Relaxed structures from a DFT study of the hcp Ru(0001) / 2 atomic planes of bcc Ta(110) / hcp Ru(0001) junction

They can include metastable forms and reference structures, such as a clean host or a free molecule. Learned potentials proposed many of the starting structures, and made any amorphous part.

The stack (Ru110Ta18), relaxed in r2SCAN under constraints:
128
Lattice="4.6805 0 0 -2.3402 14.8727 0 0 0 37" pbc="T T F"
Ru 3.12 0 6.5
Ru 0.78 1.352 6.5
Ru 3.12 2.704 6.5
Ru 0.78 4.056 6.5
Ru 3.12 5.408 6.5
Ru 0.78 6.76 6.5
Ru 3.12 8.112 6.5
Ru 0.78 9.464 6.5
Ru -1.56 10.817 6.5
Ru 0.78 12.169 6.5
Ru -1.56 13.521 6.5
Ru 0 0 8.631
Ru 2.34 1.352 8.631
Ru 0 2.704 8.631
Ru 2.34 4.056 8.631
Ru 0 5.408 8.631
Ru 2.34 6.76 8.631
Ru 0 8.112 8.631
Ru 2.34 9.464 8.631
Ru 0 10.817 8.631
Ru 2.34 12.169 8.631
Ru 0 13.521 8.631
Ru 3.131 -0.001 10.765
Ru 0.782 1.356 10.767
Ru 3.115 2.71 10.769
Ru 0.769 4.06 10.769
Ru 3.108 5.407 10.769
Ru 0.771 6.756 10.77
Ru 3.117 8.108 10.768
Ru 0.786 9.464 10.765
Ru -1.546 10.819 10.763
Ru 0.799 12.169 10.761
Ru -1.543 13.518 10.762
Ru 2.349 1.35 12.877
Ru -0.01 2.706 12.896
Ru 2.319 4.057 12.911
Ru -0.024 5.407 12.914
Ru 2.324 6.758 12.904
Ru -0.001 8.111 12.884
Ru 2.36 9.469 12.87
Ru 0.034 10.823 12.87
Ru 2.381 12.17 12.878
Ru 0.038 13.515 12.874
Ru -2.313 14.866 12.869
Ru 0.781 1.323 14.993
Ru 3.089 2.678 15.036
Ru 3.105 8.141 15.011
Ru 0.801 9.493 14.985
Ru -1.504 10.837 15.015
Ru 0.852 12.172 15.049
Ru -1.494 13.507 15.035
Ru 0.818 14.846 14.994
Ru 0.728 4.044 15.067
Ru 3.065 5.413 15.072
Ru 0.737 6.782 15.053
Ta 1.998 0.541 17.29
Ta -0.31 2.189 17.294
Ta 2.041 3.836 17.304
Ta -0.299 5.483 17.306
Ta 2.036 7.132 17.299
Ta -0.327 8.78 17.289
Ta 1.979 10.432 17.296
Ta -0.378 12.093 17.314
Ta 1.969 13.756 17.306
Ta 4.342 0.539 19.675
Ta 1.97 2.188 19.671
Ta -0.382 3.836 19.66
Ta 1.957 5.484 19.658
Ta -0.38 7.131 19.665
Ta 1.983 8.779 19.675
Ta -0.322 10.43 19.668
Ta 2.036 12.092 19.65
Ta -0.31 13.755 19.659
Ru 3.249 2.671 21.929
Ru 0.929 4.037 21.897
Ru 3.273 5.406 21.891
Ru 0.92 6.774 21.91
Ru -1.519 10.832 21.948
Ru 0.805 12.167 21.915
Ru -1.53 13.501 21.928
Ru 0.876 1.316 21.971
Ru 3.233 8.135 21.952
Ru 0.857 9.487 21.978
Ru 0.839 14.84 21.97
Ru 1.681 5.402 24.048
Ru 3.988 1.345 24.087
Ru 1.667 2.7 24.068
Ru 4.018 4.052 24.052
Ru -0.667 6.753 24.058
Ru 1.657 8.106 24.078
Ru -0.703 9.463 24.092
Ru 1.622 10.817 24.092
Ru -0.724 12.165 24.085
Ru 1.619 13.509 24.089
Ru -0.711 14.86 24.095
Ru 0.875 1.349 26.196
Ru 3.223 2.703 26.192
Ru 0.888 4.053 26.193
Ru 3.228 5.401 26.193
Ru 0.884 6.749 26.192
Ru 3.218 8.101 26.194
Ru 0.87 9.457 26.196
Ru -1.478 10.813 26.199
Ru 0.857 12.163 26.201
Ru -1.481 13.512 26.2
Ru 0.866 14.865 26.198
Ru 3.996 1.346 28.33
Ru 1.655 2.698 28.33
Ru 3.996 4.05 28.33
Ru 1.655 5.402 28.33
Ru -0.685 6.754 28.33
Ru 1.655 8.106 28.33
Ru -0.685 9.458 28.33
Ru 1.655 10.81 28.33
Ru -0.685 12.162 28.33
Ru 1.655 13.514 28.33
Ru -0.685 14.866 28.33
Ru 0.875 1.346 30.461
Ru 3.215 2.698 30.461
Ru 0.875 4.05 30.461
Ru 3.215 5.402 30.461
Ru 0.875 6.754 30.461
Ru 3.215 8.106 30.461
Ru 0.875 9.458 30.461
Ru -1.465 10.81 30.461
Ru 0.875 12.162 30.461
Ru -1.465 13.514 30.461
Ru 0.875 14.866 30.461

The stack (Ru110Ta18), relaxed in r2SCAN under constraints:
128
Lattice="4.6805 0 0 -2.3402 14.8727 0 0 0 37" pbc="T T F"
Ru 3.12 0 6.5
Ru 0.78 1.352 6.5
Ru 3.12 2.704 6.5
Ru 0.78 4.056 6.5
Ru 3.12 5.408 6.5
Ru 0.78 6.76 6.5
Ru 3.12 8.112 6.5
Ru 0.78 9.464 6.5
Ru -1.56 10.817 6.5
Ru 0.78 12.169 6.5
Ru -1.56 13.521 6.5
Ru 0 0 8.631
Ru 2.34 1.352 8.631
Ru 0 2.704 8.631
Ru 2.34 4.056 8.631
Ru 0 5.408 8.631
Ru 2.34 6.76 8.631
Ru 0 8.112 8.631
Ru 2.34 9.464 8.631
Ru 0 10.817 8.631
Ru 2.34 12.169 8.631
Ru 0 13.521 8.631
Ru 3.107 0 10.77
Ru 0.769 1.349 10.77
Ru 3.115 2.699 10.769
Ru 0.784 4.053 10.767
Ru 3.132 5.408 10.764
Ru 0.797 6.761 10.761
Ru 3.138 8.111 10.76
Ru 0.793 9.464 10.764
Ru -1.555 10.82 10.767
Ru 0.777 12.174 10.769
Ru -1.57 13.525 10.77
Ru 4.656 -0.001 12.911
Ru 2.321 1.35 12.908
Ru -0.006 2.703 12.896
Ru 2.354 4.059 12.879
Ru 0.031 5.415 12.869
Ru 2.379 6.764 12.87
Ru 0.04 8.108 12.87
Ru 2.372 9.457 12.869
Ru 0.016 10.813 12.878
Ru 2.337 12.169 12.896
Ru -0.018 13.521 12.909
Ru 3.095 2.732 15.029
Ru 0.787 4.087 14.997
Ru 3.163 5.435 15.005
Ru 0.848 6.773 15.036
Ru 3.189 8.101 15.037
Ru 0.826 9.437 15.006
Ru -1.55 10.785 14.994
Ru 0.757 12.14 15.025
Ru 3.064 -0.001 15.075
Ru 0.733 1.368 15.063
Ru -1.606 13.504 15.061
Ta 1.985 1.631 17.305
Ta -0.339 3.275 17.296
Ta 2.006 4.92 17.296
Ta -0.338 6.581 17.305
Ta 2.004 8.255 17.304
Ta -0.33 9.921 17.295
Ta 2.008 11.567 17.297
Ta -0.348 13.207 17.306
Ta 1.978 14.854 17.31
Ta 4.324 1.651 19.676
Ta 1.981 3.308 19.684
Ta -0.351 4.951 19.681
Ta 2.005 6.596 19.672
Ta -0.333 8.246 19.669
Ta 1.99 9.891 19.675
Ta -0.363 11.531 19.684
Ta 1.979 13.181 19.683
Ta -0.356 14.851 19.673
Ru 0.796 0.049 21.938
Ru 3.143 1.378 21.949
Ru 0.899 5.426 21.94
Ru 3.258 6.792 21.91
Ru 0.922 8.161 21.904
Ru -1.432 9.528 21.924
Ru 0.832 2.719 21.98
Ru 3.208 4.069 21.977
Ru 0.883 10.89 21.963
Ru -1.493 12.243 21.986
Ru 0.813 13.589 21.965
Ru 3.946 0.046 24.108
Ru 1.608 1.391 24.109
Ru 3.959 2.741 24.107
Ru 1.638 4.098 24.095
Ru -0.684 5.454 24.078
Ru 1.668 6.805 24.068
Ru -0.67 8.156 24.067
Ru 1.662 9.507 24.071
Ru -0.695 10.86 24.086
Ru 1.626 12.217 24.103
Ru -0.729 13.572 24.11
Ru 0.847 0.044 26.217
Ru 3.189 1.395 26.216
Ru 0.856 2.749 26.212
Ru 3.204 4.104 26.209
Ru 0.872 5.457 26.207
Ru 3.217 6.807 26.207
Ru 0.878 8.154 26.207
Ru -1.467 9.503 26.207
Ru 0.867 10.855 26.208
Ru -1.482 12.21 26.211
Ru 0.851 13.565 26.214
Ru 3.984 0.043 28.345
Ru 1.644 1.396 28.345
Ru 3.984 2.748 28.345
Ru 1.644 4.1 28.345
Ru -0.696 5.452 28.345
Ru 1.644 6.804 28.345
Ru -0.696 8.156 28.345
Ru 1.644 9.508 28.345
Ru -0.696 10.86 28.345
Ru 1.644 12.212 28.345
Ru -0.696 13.564 28.345
Ru 0.864 0.043 30.476
Ru 3.204 1.396 30.476
Ru 0.864 2.748 30.476
Ru 3.204 4.1 30.476
Ru 0.864 5.452 30.476
Ru 3.204 6.804 30.476
Ru 0.864 8.156 30.476
Ru -1.476 9.508 30.476
Ru 0.864 10.86 30.476
Ru -1.476 12.212 30.476
Ru 0.864 13.564 30.476

The stack (Ru109Ta18), relaxed in r2SCAN under constraints:
127
Lattice="4.6805 0 0 -2.3402 14.8727 0 0 0 37" pbc="T T F"
Ru 3.12 0 6.5
Ru 0.78 1.352 6.5
Ru 3.12 2.704 6.5
Ru 0.78 4.056 6.5
Ru 3.12 5.408 6.5
Ru 0.78 6.76 6.5
Ru 3.12 8.112 6.5
Ru 0.78 9.464 6.5
Ru -1.56 10.817 6.5
Ru 0.78 12.169 6.5
Ru -1.56 13.521 6.5
Ru 0 0 8.631
Ru 2.34 1.352 8.631
Ru 0 2.704 8.631
Ru 2.34 4.056 8.631
Ru 0 5.408 8.631
Ru 2.34 6.76 8.631
Ru 0 8.112 8.631
Ru 2.34 9.464 8.631
Ru 0 10.817 8.631
Ru 2.34 12.169 8.631
Ru 0 13.521 8.631
Ru 3.117 2.683 10.741
Ru 0.77 4.041 10.719
Ru 3.101 5.408 10.699
Ru 0.77 6.774 10.719
Ru 3.117 8.132 10.741
Ru 0.783 1.339 10.774
Ru 0.783 9.477 10.774
Ru -1.553 10.823 10.791
Ru 0.788 12.172 10.802
Ru -1.552 13.515 10.802
Ru 0.787 14.865 10.791
Ru -0.079 5.408 12.743
Ru 2.361 4.092 12.775
Ru 2.359 6.722 12.775
Ru 2.34 1.384 12.918
Ru -0.026 2.71 12.871
Ru -0.026 8.103 12.871
Ru 2.339 9.431 12.918
Ru -0.001 0.018 12.967
Ru -0.002 10.796 12.967
Ru 2.35 12.151 12.988
Ru 0.009 13.536 12.988
Ru 0.813 4.228 14.829
Ru 0.806 6.59 14.832
Ru 3.157 3.041 15.025
Ru 3.152 7.777 15.024
Ru 3.138 0.165 15.133
Ru 0.796 1.51 15.063
Ru 0.793 9.309 15.063
Ru -1.544 10.652 15.131
Ru 0.79 12.121 15.133
Ru -1.549 13.57 15.132
Ta 3.026 5.411 16.87
Ta 0.691 3.583 17.194
Ta 0.69 7.236 17.195
Ta 0.698 0.344 17.307
Ta 3.037 1.951 17.261
Ta 3.036 8.866 17.262
Ta 0.697 10.473 17.307
Ta -1.644 12.055 17.307
Ta 0.697 13.635 17.307
Ta 2.93 3.82 19.448
Ta 0.565 5.409 19.42
Ta 2.931 6.999 19.451
Ta 2.97 0.473 19.633
Ta 0.602 2.149 19.586
Ta 0.606 8.67 19.589
Ta 2.974 10.344 19.632
Ta 0.649 12.009 19.637
Ta -1.692 13.683 19.639
Ru 1.931 5.387 21.73
Ru 1.925 2.658 21.819
Ru -0.418 4.018 21.751
Ru -0.419 6.755 21.754
Ru 1.921 8.113 21.825
Ru 4.226 1.295 21.896
Ru -0.461 9.476 21.899
Ru 1.835 10.824 21.912
Ru -0.535 12.161 21.889
Ru 1.807 13.48 21.892
Ru -0.499 14.82 21.916
Ru 2.685 4.041 23.927
Ru 0.35 5.385 23.916
Ru 2.683 6.729 23.928
Ru 2.647 1.338 23.999
Ru 0.332 2.695 23.956
Ru 0.328 8.076 23.959
Ru 2.644 9.434 24.001
Ru 0.286 10.796 24.027
Ru 2.619 12.148 24.032
Ru 0.279 13.495 24.033
Ru -2.052 14.847 24.027
Ru 4.219 1.344 26.106
Ru 1.886 2.696 26.095
Ru -0.451 4.042 26.087
Ru 1.89 5.385 26.085
Ru -0.452 6.727 26.088
Ru 1.884 8.074 26.095
Ru -0.463 9.427 26.106
Ru 1.868 10.786 26.117
Ru -0.478 12.143 26.126
Ru 1.863 13.499 26.126
Ru -0.471 14.858 26.117
Ru 2.66 1.329 28.239
Ru 0.32 2.681 28.239
Ru 2.66 4.033 28.239
Ru 0.32 5.385 28.239
Ru 2.66 6.737 28.239
Ru 0.32 8.089 28.239
Ru 2.66 9.441 28.239
Ru 0.32 10.793 28.239
Ru 2.66 12.145 28.239
Ru 0.32 13.497 28.239
Ru -2.02 14.849 28.239
Ru 4.22 1.329 30.371
Ru 1.88 2.681 30.371
Ru -0.46 4.033 30.371
Ru 1.88 5.385 30.371
Ru -0.46 6.737 30.371
Ru 1.88 8.089 30.371
Ru -0.46 9.441 30.371
Ru 1.88 10.793 30.371
Ru -0.46 12.145 30.371
Ru 1.88 13.497 30.371
Ru -0.46 14.849 30.371

One of the parted halves (Ru55Ta18), relaxed in r2SCAN with the first 22 atoms held:
73
Lattice="4.6805 0 0 -2.3402 14.8727 0 0 0 37" pbc="T T F"
Ru 3.12 0 6.5
Ru 0.78 1.352 6.5
Ru 3.12 2.704 6.5
Ru 0.78 4.056 6.5
Ru 3.12 5.408 6.5
Ru 0.78 6.76 6.5
Ru 3.12 8.112 6.5
Ru 0.78 9.464 6.5
Ru -1.56 10.817 6.5
Ru 0.78 12.169 6.5
Ru -1.56 13.521 6.5
Ru 0 0 8.631
Ru 2.34 1.352 8.631
Ru 0 2.704 8.631
Ru 2.34 4.056 8.631
Ru 0 5.408 8.631
Ru 2.34 6.76 8.631
Ru 0 8.112 8.631
Ru 2.34 9.464 8.631
Ru 0 10.817 8.631
Ru 2.34 12.169 8.631
Ru 0 13.521 8.631
Ru 3.131 -0.001 10.766
Ru 0.782 1.356 10.768
Ru 3.115 2.71 10.77
Ru 0.77 4.06 10.769
Ru 3.109 5.408 10.769
Ru 0.771 6.756 10.769
Ru 3.117 8.108 10.768
Ru 0.786 9.463 10.766
Ru -1.546 10.818 10.764
Ru 0.799 12.169 10.762
Ru -1.543 13.519 10.763
Ru 2.352 1.348 12.881
Ru -0.008 2.706 12.899
Ru 2.32 4.058 12.913
Ru -0.023 5.408 12.915
Ru 2.324 6.758 12.907
Ru 0 8.112 12.89
Ru 2.361 9.471 12.876
Ru 0.035 10.826 12.873
Ru 2.382 12.171 12.879
Ru 0.04 13.513 12.877
Ru -2.31 14.863 12.873
Ru 0.785 1.322 14.986
Ru 3.091 2.676 15.026
Ru 0.738 6.782 15.048
Ru 3.106 8.142 15.007
Ru 0.804 9.494 14.983
Ru -1.502 10.838 15.012
Ru 0.855 12.172 15.049
Ru -1.49 13.509 15.036
Ru 0.823 14.845 14.992
Ru 0.731 4.042 15.06
Ru 3.067 5.412 15.067
Ta 2.002 0.542 17.297
Ta -0.32 2.195 17.298
Ta 2.021 3.836 17.31
Ta -0.323 5.471 17.314
Ta 2.017 7.109 17.305
Ta -0.331 8.756 17.294
Ta 1.988 10.416 17.306
Ta -0.365 12.083 17.327
Ta 1.98 13.748 17.319
Ta 4.349 0.529 19.549
Ta -0.331 10.42 19.549
Ta 1.998 2.172 19.554
Ta -0.346 3.823 19.565
Ta 1.992 5.477 19.568
Ta -0.35 7.13 19.56
Ta 1.995 8.776 19.551
Ta 2.014 12.081 19.552
Ta -0.324 13.749 19.551

One of the parted halves (Ru55), relaxed in r2SCAN with the first 22 atoms held:
55
Lattice="4.6805 0 0 -2.3402 14.8727 0 0 0 37" pbc="T T F"
Ru 3.996 1.346 28.33
Ru 1.655 2.698 28.33
Ru 3.996 4.05 28.33
Ru 1.655 5.402 28.33
Ru -0.685 6.754 28.33
Ru 1.655 8.106 28.33
Ru -0.685 9.458 28.33
Ru 1.655 10.81 28.33
Ru -0.685 12.162 28.33
Ru 1.655 13.514 28.33
Ru -0.685 14.866 28.33
Ru 0.875 1.346 30.461
Ru 3.215 2.698 30.461
Ru 0.875 4.05 30.461
Ru 3.215 5.402 30.461
Ru 0.875 6.754 30.461
Ru 3.215 8.106 30.461
Ru 0.875 9.458 30.461
Ru -1.465 10.81 30.461
Ru 0.875 12.162 30.461
Ru -1.465 13.514 30.461
Ru 0.875 14.866 30.461
Ru 0.877 1.346 21.995
Ru 3.213 2.698 21.994
Ru 0.876 4.051 21.995
Ru 3.214 5.403 21.994
Ru 0.877 6.755 21.995
Ru 3.214 8.105 21.994
Ru 0.876 9.46 21.995
Ru -1.465 10.81 21.995
Ru 0.875 12.163 21.994
Ru -1.465 13.515 21.994
Ru 0.874 14.868 21.994
Ru 3.995 1.346 24.046
Ru 1.655 2.698 24.045
Ru 3.995 4.05 24.046
Ru 1.655 5.402 24.045
Ru -0.686 6.754 24.046
Ru 1.655 8.107 24.045
Ru -0.685 9.458 24.045
Ru 1.655 10.811 24.045
Ru -0.685 12.163 24.045
Ru 1.655 13.515 24.045
Ru -0.686 14.866 24.045
Ru 0.872 1.348 26.196
Ru 3.213 2.7 26.196
Ru 0.872 4.052 26.196
Ru 3.213 5.404 26.196
Ru 0.872 6.756 26.196
Ru 3.213 8.109 26.196
Ru 0.872 9.461 26.196
Ru -1.468 10.813 26.195
Ru 0.872 12.165 26.195
Ru -1.468 13.517 26.196
Ru 0.872 14.869 26.195
